Relaxed structures from a DFT study of O on an inner site of N in free-standing monolayer MoSi2N4

They can include metastable forms and reference structures, such as a clean host or a free molecule. Learned potentials proposed many of the starting structures, and made any amorphous part.

A slab (Mo36N143OSi72, charge -1), relaxed in r2SCAN+rVV10:
252
Lattice="17.3378 0 0 -8.6689 15.015 0 0 0 23" pbc="T T F"
N 1.441 0.836 8.034
N 4.333 0.834 8.024
N 7.223 0.834 8.023
N 10.113 0.834 8.023
N 13.003 0.834 8.024
N 15.895 0.835 8.034
N -0.001 3.333 8.034
N 2.889 3.337 8.022
N 5.778 3.336 8.023
N 8.668 3.336 8.023
N 11.557 3.337 8.024
N 14.446 3.337 8.022
N -1.446 5.838 8.024
N 1.444 5.838 8.024
N 4.333 5.839 8.023
N 7.223 5.839 8.023
N 10.112 5.839 8.023
N 13.002 5.839 8.023
N -2.891 8.341 8.023
N -0.001 8.341 8.023
N 2.888 8.341 8.023
N 5.778 8.341 8.023
N 8.668 8.341 8.023
N 11.557 8.341 8.023
N -4.336 10.844 8.023
N -1.446 10.844 8.023
N 1.444 10.844 8.023
N 4.333 10.844 8.023
N 7.223 10.843 8.023
N 10.112 10.843 8.023
N -5.781 13.347 8.024
N -2.891 13.347 8.023
N -0.001 13.346 8.023
N 2.889 13.347 8.023
N 5.779 13.347 8.024
N 8.668 13.345 8.022
Si 2.89 1.669 8.524
Si 5.779 1.668 8.528
Si 8.668 1.668 8.528
Si 11.556 1.669 8.528
Si 14.446 1.669 8.524
Si -1.448 4.171 8.524
Si 1.445 4.171 8.524
Si 4.335 4.172 8.529
Si 7.224 4.171 8.528
Si 10.112 4.171 8.528
Si 13 4.172 8.528
Si -2.892 6.674 8.528
Si -0.001 6.674 8.528
Si 2.89 6.674 8.528
Si 5.779 6.673 8.528
Si 8.668 6.673 8.528
Si 11.556 6.673 8.528
Si -4.336 9.175 8.528
Si -1.446 9.176 8.528
Si 1.444 9.176 8.528
Si 4.334 9.175 8.528
Si 7.223 9.174 8.528
Si 10.112 9.174 8.528
Si -5.78 11.677 8.528
Si -2.891 11.678 8.528
Si -0.001 11.678 8.527
Si 2.888 11.678 8.528
Si 5.778 11.676 8.528
Si 8.668 11.675 8.528
Si -7.226 14.179 8.524
Si -4.335 14.18 8.528
Si -1.446 14.18 8.528
Si 1.443 14.18 8.528
Si 4.333 14.18 8.528
Si 7.223 14.178 8.524
Si -0.001 1.668 8.55
N -0.002 1.668 10.286
N 2.891 1.675 10.257
N 5.78 1.669 10.258
N 8.668 1.668 10.258
N 11.556 1.669 10.258
N 14.445 1.675 10.257
N -1.453 4.169 10.257
N 1.451 4.169 10.257
N 4.335 4.172 10.259
N 7.224 4.171 10.258
N 10.112 4.171 10.258
N 13 4.172 10.259
N -2.892 6.674 10.258
N -0.001 6.671 10.258
N 2.89 6.674 10.258
N 5.779 6.673 10.258
N 8.668 6.673 10.258
N 11.556 6.673 10.258
N -4.336 9.175 10.257
N -1.446 9.175 10.258
N 1.443 9.175 10.258
N 4.333 9.175 10.258
N 7.223 9.174 10.258
N 10.112 9.174 10.258
N -5.78 11.677 10.258
N -2.891 11.678 10.258
N -0.001 11.678 10.257
N 2.888 11.678 10.258
N 5.778 11.676 10.258
N 8.668 11.675 10.259
N -7.23 14.175 10.257
N -4.338 14.182 10.258
N -1.446 14.18 10.258
N 1.444 14.18 10.257
N 4.335 14.182 10.258
N 7.228 14.175 10.257
Mo 2.886 0.001 11.498
Mo 5.779 -0.001 11.499
Mo 8.668 0 11.499
Mo 11.557 -0.001 11.499
Mo 14.449 0.001 11.498
Mo 1.467 2.516 11.496
Mo 4.338 2.503 11.501
Mo 7.225 2.503 11.5
Mo 10.111 2.503 11.5
Mo 12.997 2.503 11.501
Mo 15.868 2.516 11.495
Mo -0.001 5.002 11.498
Mo 2.892 5.008 11.501
Mo 5.78 5.006 11.5
Mo 8.668 5.005 11.5
Mo 11.555 5.006 11.5
Mo 14.444 5.008 11.501
Mo -1.446 7.508 11.499
Mo 1.444 7.508 11.499
Mo 4.334 7.508 11.5
Mo 7.223 7.507 11.5
Mo 10.112 7.507 11.5
Mo 13.001 7.508 11.5
Mo -2.891 10.009 11.499
Mo -0.001 10.01 11.499
Mo 2.888 10.01 11.499
Mo 5.778 10.008 11.5
Mo 8.668 10.007 11.5
Mo 11.558 10.008 11.499
Mo -4.335 12.512 11.499
Mo -1.445 12.512 11.499
Mo 1.443 12.512 11.499
Mo 4.333 12.512 11.499
Mo 7.221 12.507 11.501
Mo 10.114 12.507 11.501
Mo 8.667 14.987 11.495
N 2.89 1.67 12.739
N 5.78 1.668 12.741
N 8.668 1.668 12.742
N 11.555 1.668 12.741
N 14.446 1.671 12.739
N -1.449 4.17 12.739
N 1.447 4.171 12.739
N 4.335 4.171 12.743
N 7.224 4.171 12.742
N 10.112 4.171 12.742
N 13 4.171 12.742
N -2.892 6.675 12.741
N -0.001 6.67 12.739
N 2.889 6.675 12.741
N 5.779 6.673 12.742
N 8.668 6.673 12.743
N 11.557 6.674 12.742
N -4.335 9.175 12.742
N -1.446 9.175 12.74
N 1.443 9.175 12.74
N 4.333 9.176 12.742
N 7.223 9.175 12.742
N 10.113 9.175 12.742
N -5.779 11.676 12.741
N -2.891 11.678 12.74
N -0.001 11.678 12.741
N 2.888 11.678 12.74
N 5.777 11.676 12.741
N 8.668 11.676 12.742
N -7.227 14.178 12.738
N -4.338 14.182 12.739
N -1.446 14.18 12.74
N 1.444 14.18 12.74
N 4.336 14.182 12.738
N 7.225 14.178 12.738
O -0.001 1.668 12.818
Si -0.001 1.668 14.528
Si 2.898 1.672 14.468
Si 5.781 1.669 14.471
Si 8.668 1.668 14.471
Si 11.554 1.669 14.47
Si 14.437 1.673 14.468
Si -1.455 4.177 14.468
Si 1.452 4.177 14.468
Si 4.338 4.173 14.472
Si 7.224 4.171 14.472
Si 10.111 4.171 14.472
Si 12.997 4.173 14.471
Si -2.893 6.675 14.47
Si -0.001 6.675 14.467
Si 2.891 6.676 14.47
Si 5.779 6.674 14.472
Si 8.668 6.673 14.472
Si 11.556 6.674 14.471
Si -4.336 9.175 14.471
Si -1.446 9.176 14.469
Si 1.444 9.176 14.469
Si 4.333 9.175 14.471
Si 7.223 9.174 14.471
Si 10.113 9.174 14.471
Si -5.78 11.675 14.47
Si -2.89 11.677 14.469
Si -0.001 11.678 14.47
Si 2.888 11.678 14.469
Si 5.777 11.675 14.47
Si 8.668 11.672 14.471
Si -7.224 14.17 14.468
Si -4.334 14.179 14.467
Si -1.445 14.18 14.469
Si 1.443 14.18 14.469
Si 4.331 14.179 14.467
Si 7.222 14.17 14.467
N 1.442 0.835 14.961
N 4.333 0.834 14.975
N 7.223 0.833 14.977
N 10.113 0.833 14.976
N 13.003 0.834 14.974
N 15.894 0.835 14.961
N -0.001 3.334 14.961
N 2.889 3.337 14.977
N 5.779 3.336 14.978
N 8.668 3.336 14.978
N 11.557 3.336 14.978
N 14.446 3.337 14.977
N -1.446 5.838 14.974
N 1.443 5.838 14.975
N 4.333 5.84 14.978
N 7.223 5.839 14.978
N 10.112 5.839 14.978
N 13.002 5.84 14.977
N -2.89 8.341 14.976
N -0.001 8.34 14.975
N 2.888 8.342 14.976
N 5.778 8.342 14.978
N 8.668 8.341 14.978
N 11.558 8.341 14.977
N -4.335 10.844 14.976
N -1.446 10.844 14.976
N 1.444 10.844 14.976
N 4.333 10.844 14.976
N 7.222 10.843 14.977
N 10.113 10.843 14.977
N -5.781 13.347 14.974
N -2.892 13.347 14.975
N -0.001 13.346 14.976
N 2.889 13.347 14.975
N 5.779 13.347 14.974
N 8.668 13.345 14.976

A slab (Mo36N143OSi72, charge -1), relaxed in HSE06:
252
Lattice="17.2989 0 0 -8.6494 14.9813 0 0 0 23" pbc="T T F"
N 1.444 0.831 7.529
N 4.325 0.832 7.542
N 7.207 0.833 7.543
N 10.091 0.833 7.543
N 12.974 0.832 7.542
N 15.854 0.831 7.529
N 0 3.332 7.529
N 2.883 3.33 7.539
N 5.766 3.33 7.543
N 8.649 3.33 7.542
N 11.533 3.329 7.543
N 14.415 3.33 7.539
N -1.442 5.826 7.542
N 1.442 5.826 7.542
N 4.325 5.826 7.543
N 7.208 5.826 7.542
N 10.091 5.826 7.542
N 12.974 5.826 7.543
N -2.883 8.322 7.542
N 0 8.323 7.542
N 2.883 8.322 7.542
N 5.766 8.323 7.542
N 8.649 8.323 7.542
N 11.532 8.323 7.542
N -4.325 10.82 7.543
N -1.442 10.82 7.542
N 1.442 10.82 7.542
N 4.325 10.82 7.543
N 7.208 10.82 7.543
N 10.09 10.82 7.543
N -5.766 13.317 7.542
N -2.884 13.317 7.542
N 0 13.317 7.542
N 2.883 13.317 7.542
N 5.766 13.317 7.542
N 8.649 13.316 7.539
Si 0 1.665 8.024
Si 2.882 1.665 8.043
Si 5.765 1.665 8.048
Si 8.649 1.665 8.047
Si 11.533 1.665 8.048
Si 14.416 1.665 8.043
Si -1.441 4.161 8.043
Si 1.441 4.161 8.043
Si 4.324 4.161 8.049
Si 7.207 4.162 8.047
Si 10.091 4.162 8.047
Si 12.975 4.161 8.049
Si -2.883 6.658 8.048
Si 0 6.658 8.048
Si 2.883 6.658 8.048
Si 5.766 6.658 8.047
Si 8.649 6.658 8.046
Si 11.533 6.658 8.047
Si -4.325 9.155 8.047
Si -1.442 9.155 8.047
Si 1.441 9.155 8.047
Si 4.325 9.155 8.047
Si 7.208 9.156 8.047
Si 10.091 9.156 8.047
Si -5.767 11.653 8.048
Si -2.884 11.652 8.047
Si 0 11.652 8.046
Si 2.883 11.652 8.047
Si 5.767 11.653 8.048
Si 8.649 11.653 8.049
Si -7.209 14.15 8.043
Si -4.326 14.149 8.048
Si -1.442 14.149 8.047
Si 1.442 14.149 8.047
Si 4.325 14.149 8.048
Si 7.208 14.15 8.043
N 0 1.665 9.749
N 2.877 1.669 9.775
N 5.762 1.665 9.778
N 8.649 1.665 9.777
N 11.536 1.665 9.778
N 14.421 1.67 9.775
N -1.443 4.154 9.775
N 1.443 4.154 9.775
N 4.321 4.16 9.78
N 7.206 4.162 9.777
N 10.092 4.162 9.777
N 12.977 4.16 9.78
N -2.882 6.655 9.778
N 0 6.655 9.778
N 2.882 6.655 9.778
N 5.766 6.657 9.777
N 8.649 6.658 9.777
N 11.533 6.657 9.777
N -4.325 9.155 9.777
N -1.442 9.154 9.777
N 1.441 9.154 9.777
N 4.325 9.155 9.777
N 7.209 9.156 9.777
N 10.09 9.156 9.777
N -5.769 11.655 9.778
N -2.884 11.653 9.777
N 0 11.652 9.777
N 2.884 11.653 9.777
N 5.769 11.655 9.778
N 8.649 11.656 9.78
N -1.442 14.149 9.777
N 1.442 14.149 9.777
N -7.215 14.152 9.775
N -4.328 14.151 9.778
N 4.328 14.151 9.778
N 7.215 14.152 9.775
Mo 0 0.012 10.995
Mo 2.875 0.005 11.011
Mo 5.763 0.001 11.009
Mo 8.649 0 11.008
Mo 11.535 0.001 11.009
Mo 14.423 0.005 11.011
Mo -1.431 2.491 10.995
Mo 1.431 2.491 10.995
Mo 4.317 2.496 11.013
Mo 7.206 2.497 11.008
Mo 10.093 2.497 11.008
Mo 12.982 2.496 11.013
Mo -2.878 4.988 11.013
Mo 0 4.985 11.011
Mo 2.878 4.988 11.013
Mo 5.763 4.992 11.01
Mo 8.649 4.994 11.009
Mo 11.535 4.992 11.01
Mo -4.324 7.489 11.008
Mo -1.441 7.488 11.009
Mo 1.441 7.488 11.009
Mo 4.324 7.489 11.008
Mo 7.207 7.491 11.009
Mo 10.091 7.491 11.009
Mo -5.767 9.989 11.008
Mo -2.884 9.987 11.008
Mo 0 9.987 11.009
Mo 2.883 9.987 11.008
Mo 5.767 9.989 11.008
Mo 8.649 9.991 11.01
Mo -7.211 12.492 11.013
Mo -4.327 12.486 11.009
Mo -1.442 12.485 11.009
Mo 1.442 12.485 11.009
Mo 4.327 12.486 11.009
Mo 7.211 12.492 11.013
O 0 1.665 12.158
N 2.86 1.663 12.246
N 5.765 1.666 12.237
N 8.649 1.665 12.238
N 11.533 1.666 12.237
N 14.438 1.663 12.246
N -1.429 4.142 12.246
N 1.429 4.142 12.246
N 4.32 4.159 12.242
N 7.207 4.161 12.239
N 10.092 4.161 12.239
N 12.978 4.159 12.242
N -2.884 6.657 12.237
N 0 6.655 12.237
N 2.884 6.657 12.237
N 5.765 6.658 12.239
N 8.649 6.658 12.239
N 11.533 6.658 12.239
N -4.325 9.155 12.238
N -1.442 9.154 12.239
N 1.442 9.154 12.239
N 4.325 9.155 12.238
N 7.208 9.156 12.239
N 10.091 9.156 12.239
N -5.768 11.652 12.237
N -2.884 11.653 12.239
N 0 11.652 12.239
N 2.884 11.653 12.239
N 5.768 11.652 12.237
N 8.649 11.657 12.242
N -1.443 14.15 12.239
N 1.442 14.15 12.239
N -7.218 14.17 12.246
N -4.328 14.151 12.237
N 4.327 14.151 12.237
N 7.218 14.17 12.246
Si 2.826 1.651 14
Si 5.754 1.664 13.973
Si 8.649 1.664 13.973
Si 11.544 1.664 13.973
Si 14.473 1.651 14.001
Si -1.401 4.119 14
Si 1.401 4.119 14
Si 4.308 4.152 13.98
Si 7.203 4.159 13.974
Si 10.095 4.159 13.974
Si 12.991 4.152 13.98
Si -2.876 6.649 13.973
Si 0 6.643 13.977
Si 2.876 6.649 13.973
Si 5.762 6.656 13.974
Si 8.649 6.658 13.973
Si 11.536 6.656 13.974
Si -4.325 9.155 13.973
Si -1.441 9.151 13.974
Si 1.441 9.151 13.974
Si 4.324 9.155 13.973
Si 7.208 9.16 13.974
Si 10.09 9.16 13.974
Si -5.771 11.663 13.973
Si -2.887 11.655 13.974
Si 0 11.652 13.973
Si 2.887 11.655 13.974
Si 5.771 11.663 13.973
Si 8.649 11.672 13.98
Si -7.225 14.205 14
Si -4.339 14.157 13.977
Si -1.446 14.151 13.974
Si 1.445 14.151 13.974
Si 4.338 14.157 13.978
Si 7.225 14.205 14
N 4.321 0.838 14.461
N 7.206 0.835 14.47
N 10.093 0.835 14.47
N 12.978 0.838 14.461
N 2.876 3.325 14.478
N 5.763 3.33 14.471
N 8.649 3.33 14.471
N 11.535 3.33 14.471
N 14.423 3.325 14.478
N -1.445 5.82 14.461
N 1.444 5.82 14.461
N 4.324 5.823 14.471
N 7.207 5.826 14.472
N 10.091 5.826 14.472
N 12.975 5.823 14.471
N -2.884 8.32 14.47
N 0 8.319 14.47
N 2.884 8.32 14.47
N 5.767 8.323 14.471
N 8.649 8.323 14.472
N 11.532 8.323 14.471
N -4.328 10.82 14.47
N -1.443 10.819 14.471
N 1.443 10.819 14.471
N 4.327 10.82 14.47
N 7.21 10.822 14.471
N 10.089 10.822 14.471
N -5.773 13.317 14.461
N -2.887 13.319 14.47
N 0 13.318 14.471
N 2.887 13.319 14.47
N 5.773 13.317 14.461
N 8.649 13.325 14.478
N 1.456 0.824 14.571
N 15.842 0.824 14.571
N 0 3.346 14.571
Si 0 1.664 15.471

A slab (Mo36N143OSi72, charge -2, net moment 1 μB), relaxed in r2SCAN+rVV10:
252
Lattice="17.3378 0 0 -8.6689 15.015 0 0 0 23" pbc="T T F"
N 1.441 0.836 8.032
N 4.334 0.834 8.02
N 7.223 0.834 8.02
N 10.113 0.834 8.02
N 13.003 0.834 8.02
N 15.895 0.835 8.032
N -0.001 3.333 8.032
N 2.89 3.337 8.02
N 5.779 3.337 8.021
N 8.668 3.336 8.02
N 11.557 3.337 8.021
N 14.446 3.337 8.02
N -1.446 5.839 8.02
N 1.444 5.839 8.02
N 4.334 5.839 8.021
N 7.223 5.839 8.02
N 10.113 5.839 8.02
N 13.002 5.839 8.021
N -2.891 8.341 8.02
N -0.001 8.341 8.02
N 2.889 8.341 8.02
N 5.778 8.342 8.02
N 8.668 8.341 8.02
N 11.557 8.341 8.02
N -4.335 10.844 8.02
N -1.446 10.844 8.019
N 1.444 10.844 8.019
N 4.334 10.844 8.02
N 7.223 10.844 8.021
N 10.113 10.844 8.021
N -5.78 13.346 8.02
N -2.891 13.347 8.02
N -0.001 13.346 8.019
N 2.889 13.346 8.02
N 5.778 13.347 8.02
N 8.668 13.345 8.02
Si 2.89 1.669 8.53
Si 5.779 1.668 8.533
Si 8.668 1.668 8.532
Si 11.556 1.668 8.532
Si 14.446 1.669 8.529
Si -1.447 4.172 8.529
Si 1.446 4.172 8.53
Si 4.335 4.172 8.534
Si 7.224 4.171 8.533
Si 10.112 4.171 8.533
Si 13.001 4.172 8.534
Si -2.891 6.674 8.533
Si -0.001 6.674 8.532
Si 2.89 6.674 8.533
Si 5.779 6.673 8.533
Si 8.668 6.673 8.533
Si 11.557 6.673 8.533
Si -4.336 9.175 8.532
Si -1.446 9.176 8.532
Si 1.444 9.176 8.532
Si 4.334 9.175 8.532
Si 7.223 9.175 8.533
Si 10.113 9.175 8.533
Si -5.78 11.677 8.533
Si -2.89 11.678 8.532
Si -0.001 11.678 8.531
Si 2.888 11.678 8.532
Si 5.778 11.677 8.532
Si 8.668 11.676 8.534
Si -7.225 14.179 8.529
Si -4.335 14.18 8.532
Si -1.445 14.18 8.532
Si 1.443 14.18 8.532
Si 4.333 14.18 8.533
Si 7.223 14.179 8.529
Si -0.001 1.668 8.559
N -0.004 1.666 10.29
N 2.896 1.672 10.258
N 5.78 1.67 10.259
N 8.667 1.667 10.258
N 11.557 1.668 10.259
N 14.442 1.674 10.258
N -1.451 4.173 10.258
N 1.45 4.175 10.258
N 4.335 4.171 10.261
N 7.226 4.17 10.259
N 10.112 4.172 10.26
N 12.999 4.171 10.261
N -2.892 6.676 10.259
N -0.002 6.672 10.259
N 2.892 6.674 10.259
N 5.779 6.675 10.259
N 8.667 6.672 10.259
N 11.558 6.673 10.259
N -4.337 9.175 10.259
N -1.444 9.176 10.259
N 1.443 9.178 10.259
N 4.332 9.175 10.258
N 7.224 9.174 10.26
N 10.113 9.176 10.259
N -5.778 11.675 10.259
N -2.89 11.679 10.259
N -0.002 11.677 10.258
N 2.889 11.677 10.259
N 5.777 11.677 10.259
N 8.666 11.675 10.261
N -7.226 14.175 10.258
N -4.337 14.18 10.259
N -1.444 14.179 10.259
N 1.443 14.181 10.259
N 4.333 14.18 10.259
N 7.226 14.173 10.258
Mo 2.888 0 11.498
Mo 5.78 -0.001 11.499
Mo 8.668 0 11.499
Mo 11.556 -0.001 11.499
Mo 14.449 0.001 11.499
Mo 1.471 2.518 11.493
Mo 4.339 2.502 11.501
Mo 7.225 2.503 11.5
Mo 10.111 2.502 11.5
Mo 12.996 2.502 11.501
Mo 15.862 2.52 11.494
Mo -0.001 5.004 11.498
Mo 2.892 5.009 11.501
Mo 5.781 5.006 11.5
Mo 8.668 5.006 11.5
Mo 11.555 5.006 11.501
Mo 14.444 5.009 11.502
Mo -4.337 7.509 11.5
Mo -1.445 7.509 11.499
Mo 1.444 7.509 11.499
Mo 4.335 7.509 11.5
Mo 7.224 7.507 11.5
Mo 10.112 7.507 11.5
Mo -5.779 10.008 11.5
Mo -2.891 10.01 11.499
Mo -0.001 10.011 11.499
Mo 2.889 10.01 11.499
Mo 5.777 10.008 11.5
Mo 8.668 10.007 11.501
Mo -4.333 12.512 11.499
Mo -1.445 12.511 11.499
Mo 1.443 12.512 11.499
Mo 4.332 12.511 11.499
Mo 7.22 12.507 11.501
Mo 10.115 12.507 11.502
Mo 8.668 14.98 11.495
N 2.893 1.67 12.736
N 5.781 1.669 12.74
N 8.667 1.667 12.741
N 11.556 1.667 12.741
N 14.444 1.671 12.738
N -1.448 4.173 12.738
N 1.447 4.174 12.736
N 4.334 4.171 12.741
N 7.225 4.17 12.741
N 10.112 4.172 12.741
N 12.999 4.17 12.741
N -2.892 6.677 12.74
N -0.002 6.671 12.738
N 2.891 6.675 12.74
N 5.779 6.675 12.741
N 8.667 6.672 12.742
N 11.558 6.673 12.741
N -4.336 9.175 12.741
N -1.444 9.176 12.74
N 1.443 9.178 12.74
N 4.332 9.175 12.741
N 7.224 9.174 12.741
N 10.113 9.176 12.741
N -5.777 11.675 12.74
N -2.89 11.679 12.74
N -0.002 11.677 12.741
N 2.889 11.677 12.74
N 5.776 11.677 12.741
N 8.666 11.675 12.741
N -7.224 14.178 12.738
N -4.338 14.18 12.738
N -1.444 14.179 12.74
N 1.443 14.181 12.74
N 4.334 14.18 12.738
N 7.224 14.177 12.738
O -0.005 1.665 12.817
Si -0.001 1.668 14.518
Si 2.898 1.672 14.461
Si 5.781 1.669 14.466
Si 8.668 1.668 14.467
Si 11.554 1.669 14.466
Si 14.438 1.672 14.463
Si -1.454 4.177 14.463
Si 1.452 4.176 14.461
Si 4.338 4.173 14.466
Si 7.224 4.171 14.467
Si 10.111 4.171 14.467
Si 12.998 4.173 14.466
Si -2.893 6.676 14.466
Si -0.001 6.675 14.463
Si 2.891 6.675 14.465
Si 5.779 6.674 14.467
Si 8.668 6.673 14.468
Si 11.556 6.674 14.467
Si -4.335 9.176 14.467
Si -1.446 9.176 14.465
Si 1.444 9.176 14.465
Si 4.333 9.175 14.467
Si 7.223 9.174 14.467
Si 10.113 9.174 14.467
Si -5.779 11.675 14.466
Si -2.89 11.678 14.465
Si -0.001 11.678 14.466
Si 2.888 11.678 14.466
Si 5.777 11.675 14.466
Si 8.668 11.673 14.466
Si -7.224 14.17 14.463
Si -4.333 14.179 14.463
Si -1.445 14.18 14.465
Si 1.443 14.18 14.466
Si 4.331 14.179 14.463
Si 7.222 14.17 14.463
N 1.442 0.835 14.963
N 4.333 0.834 14.977
N 7.223 0.833 14.98
N 10.113 0.833 14.98
N 13.003 0.834 14.978
N 15.894 0.835 14.965
N -0.001 3.334 14.963
N 2.889 3.337 14.979
N 5.779 3.336 14.981
N 8.668 3.336 14.981
N 11.557 3.336 14.981
N 14.446 3.337 14.98
N -1.446 5.838 14.978
N 1.443 5.838 14.977
N 4.334 5.839 14.981
N 7.223 5.839 14.981
N 10.113 5.839 14.981
N 13.002 5.839 14.981
N -2.89 8.342 14.98
N -0.001 8.341 14.978
N 2.888 8.342 14.98
N 5.778 8.342 14.981
N 8.668 8.341 14.981
N 11.558 8.342 14.981
N -4.335 10.844 14.98
N -1.446 10.844 14.98
N 1.444 10.844 14.98
N 4.333 10.844 14.98
N 7.222 10.843 14.981
N 10.113 10.844 14.981
N -5.78 13.347 14.978
N -2.891 13.347 14.978
N -0.001 13.346 14.98
N 2.889 13.347 14.979
N 5.778 13.347 14.978
N 8.668 13.345 14.98
